Relaxed crystal structures

KNO2 (Cm), relaxed in r2SCAN:
{"group": "Cm", "cell": {"a": 6.917, "b": 5.719, "c": 4.091, "beta": 116.67}, "sites": [["K", "2a", 0, 0, 0], ["N", "2a", 0.4787, 0, 0.4178], ["O", "4b", 0.0758, 0.3145, 0.5662]]}

NbON (C2/m), relaxed in r2SCAN:
{"group": "C2/m", "cell": {"a": 13.065, "b": 3.851, "c": 6.777, "beta": 107.85}, "sites": [["Nb", "4i", 0.1863, 0, 0.3095], ["Nb", "4i", 0.1041, 0, 0.716], ["O", "4i", 0.1414, 0, 0.0084], ["N", "4i", 0.2583, 0, 0.6464], ["N", "4i", 0.053, 0, 0.3611], ["O", "4i", 0.3665, 0, 0.2906]]}

BaTaO2N (P4mm), relaxed in r2SCAN:
{"group": "P4mm", "cell": {"a": 4.056, "c": 4.335}, "sites": [["Ba", "1a", 0, 0, 0], ["Ta", "1b", 0.5, 0.5, 0.5177], ["O", "2c", 0.5, 0, 0.46], ["N", "1b", 0.5, 0.5, 0.9428]]}

BaNbO2N (P4mm), relaxed in r2SCAN:
{"group": "P4mm", "cell": {"a": 4.051, "c": 4.468}, "sites": [["Ba", "1a", 0, 0, 0], ["Nb", "1b", 0.5, 0.5, 0.5125], ["O", "2c", 0.5, 0, 0.4404], ["N", "1b", 0.5, 0.5, 0.9147]]}

KWO2N (P4mm), relaxed in r2SCAN:
{"group": "P4mm", "cell": {"a": 3.797, "c": 5.089}, "sites": [["K", "1a", 0, 0, 0], ["W", "1b", 0.5, 0.5, 0.4957], ["O", "2c", 0.5, 0, 0.4062], ["N", "1b", 0.5, 0.5, 0.831]]}

KMoO2N (P4mm), relaxed in r2SCAN:
{"group": "P4mm", "cell": {"a": 3.801, "c": 5.09}, "sites": [["K", "1a", 0, 0, 0], ["Mo", "1b", 0.5, 0.5, 0.4913], ["O", "2c", 0.5, 0, 0.3987], ["N", "1b", 0.5, 0.5, 0.8207]]}

NaWO2N (P4mm), relaxed in r2SCAN:
{"group": "P4mm", "cell": {"a": 3.804, "c": 4.335}, "sites": [["Na", "1a", 0, 0, 0], ["W", "1b", 0.5, 0.5, 0.4703], ["O", "2c", 0.5, 0, 0.3802], ["N", "1b", 0.5, 0.5, 0.8678]]}

SrVO2N (P4mm), relaxed in r2SCAN:
{"group": "P4mm", "cell": {"a": 3.731, "c": 4.491}, "sites": [["Sr", "1a", 0, 0, 0], ["V", "1b", 0.5, 0.5, 0.491], ["O", "2c", 0.5, 0, 0.3914], ["N", "1b", 0.5, 0.5, 0.8532]]}

CaVO2N (P4mm), relaxed in r2SCAN:
{"group": "P4mm", "cell": {"a": 3.639, "c": 4.525}, "sites": [["Ca", "1a", 0, 0, 0], ["V", "1b", 0.5, 0.5, 0.454], ["O", "2c", 0.5, 0, 0.337], ["N", "1b", 0.5, 0.5, 0.8141]]}

TiNbO3N (P-1), relaxed in r2SCAN:
{"group": "P-1", "cell": {"a": 4.911, "b": 4.955, "c": 5.125, "alpha": 89.42, "beta": 100.2, "gamma": 90.45}, "sites": [["Nb", "2i", 0.2819, 0.0549, 0.224], ["Ti", "2i", 0.7102, 0.5489, 0.2968], ["O", "2i", 0.0569, 0.3213, 0.3536], ["O", "2i", 0.9309, 0.8251, 0.1526], ["N", "2i", 0.4437, 0.753, 0.471], ["O", "2i", 0.5546, 0.2595, 0.0284]]}

BaNbO2N (P4mm), relaxed in PBEsol:
{"group": "P4mm", "cell": {"a": 4.038, "c": 4.346}, "sites": [["Ba", "1a", 0, 0, 0], ["Nb", "1b", 0.5, 0.5, 0.514], ["O", "2c", 0.5, 0, 0.4491], ["N", "1b", 0.5, 0.5, 0.9324]]}

SrNbO2N (P4mm), relaxed in r2SCAN:
{"group": "P4mm", "cell": {"a": 3.934, "c": 4.536}, "sites": [["Sr", "1a", 0, 0, 0], ["Nb", "1b", 0.5, 0.5, 0.4788], ["O", "2c", 0.5, 0, 0.3823], ["N", "1b", 0.5, 0.5, 0.8756]]}

Ti3O3N2 (Cmcm), relaxed in PBEsol:
{"group": "Cmcm", "cell": {"a": 3.807, "b": 9.697, "c": 9.781}, "sites": [["Ti", "4c", 0, 0.1999, 0.25], ["Ti", "8f", 0, 0.1437, 0.5525], ["O", "4c", 0, 0.7516, 0.25], ["O", "8f", 0, 0.0448, 0.1187], ["N", "8f", 0, 0.3078, 0.0766]]}

Ti2NbO2N3 (Cmcm), relaxed in PBEsol:
{"group": "Cmcm", "cell": {"a": 3.881, "b": 9.7, "c": 9.918}, "sites": [["Nb", "4c", 0, 0.2038, 0.25], ["Ti", "8f", 0, 0.1454, 0.5592], ["N", "4c", 0, 0.7643, 0.25], ["O", "8f", 0, 0.0448, 0.1182], ["N", "8f", 0, 0.3098, 0.0705]]}

Ti2NbO2N3 (Cmcm), relaxed in r2SCAN:
{"group": "Cmcm", "cell": {"a": 3.885, "b": 9.761, "c": 9.979}, "sites": [["Nb", "4c", 0, 0.2027, 0.25], ["Ti", "8f", 0, 0.1449, 0.5595], ["N", "4c", 0, 0.7638, 0.25], ["O", "8f", 0, 0.0446, 0.1176], ["N", "8f", 0, 0.3085, 0.0712]]}

Ti2NbO2N3 (Cmc21), relaxed in r2SCAN:
{"group": "Cmc2_1", "cell": {"a": 3.908, "b": 9.773, "c": 9.954}, "sites": [["Ti", "4a", 0, 0.1976, 0.25], ["Nb", "4a", 0, 0.1469, 0.5632], ["Ti", "4a", 0, 0.8546, 0.4286], ["N", "4a", 0, 0.7579, 0.2468], ["O", "4a", 0, 0.0457, 0.1109], ["O", "4a", 0, 0.9577, 0.8746], ["N", "4a", 0, 0.3059, 0.0698], ["N", "4a", 0, 0.6939, 0.9212]]}

Ti2NbO2N3 (C2/m), relaxed in r2SCAN:
{"group": "C2/m", "cell": {"a": 9.774, "b": 3.91, "c": 9.988, "beta": 89.9}, "sites": [["Ti", "4i", 0.1981, 0, 0.2371], ["Nb", "4i", 0.1468, 0, 0.5766], ["Ti", "4i", 0.1461, 0, 0.9421], ["N", "4i", 0.7579, 0, 0.2462], ["O", "4i", 0.0451, 0, 0.117], ["O", "4i", 0.0431, 0, 0.3806], ["N", "4i", 0.3078, 0, 0.0721], ["N", "4i", 0.304, 0, 0.4251]]}
